Relaxed structures from a DFT study of a free-standing (011) film of 6 cation layers cut from monoclinic (P21/c) ZrO2; bare

They can include metastable forms, forms that only their symmetry keeps from distorting, and reference structures, such as a clean host or a free molecule. Many lattices were held, and may come from another functional. Learned potentials proposed many of the starting structures, and made any amorphous part.

A film (24 O and 12 Zr atoms), relaxed in r2SCAN+rVV10:
36
Lattice="5.1297 0 0 0.84 7.3948 0 0 0 23.7" pbc="T T F"
O 3.462 0.115 6.983
O 0.828 2.819 7.112
O 1.636 6.351 7.261
Zr 2.144 4.358 7.517
Zr 1.794 0.891 7.587
O 4.063 4.827 7.967
O 2.975 2.525 8.269
Zr 5.073 6.563 8.603
Zr 4.734 3.054 9.047
O 0.188 1.034 9.06
O 1.157 4.627 9.213
O 3.33 7.375 9.359
O 3.565 3.795 10.643
O 5.764 6.526 10.817
O 0.724 2.71 10.944
Zr 1.331 0.647 10.955
Zr 1.8 4.676 11.285
O 3.135 1.224 11.779
O 2.924 6.255 11.921
Zr 4.259 2.802 12.415
Zr 4.729 6.831 12.745
O 5.336 4.768 12.756
O 0.296 0.953 12.883
O 2.494 3.684 13.057
O 2.73 0.104 14.341
O 4.902 2.852 14.487
O 0.742 6.444 14.64
Zr 1.325 4.424 14.653
Zr 0.986 0.915 15.097
O 3.084 4.953 15.431
O 1.997 2.652 15.734
Zr 4.266 6.588 16.113
Zr 3.915 3.12 16.183
O 4.424 1.127 16.439
O 5.232 4.659 16.588
O 2.597 7.363 16.717
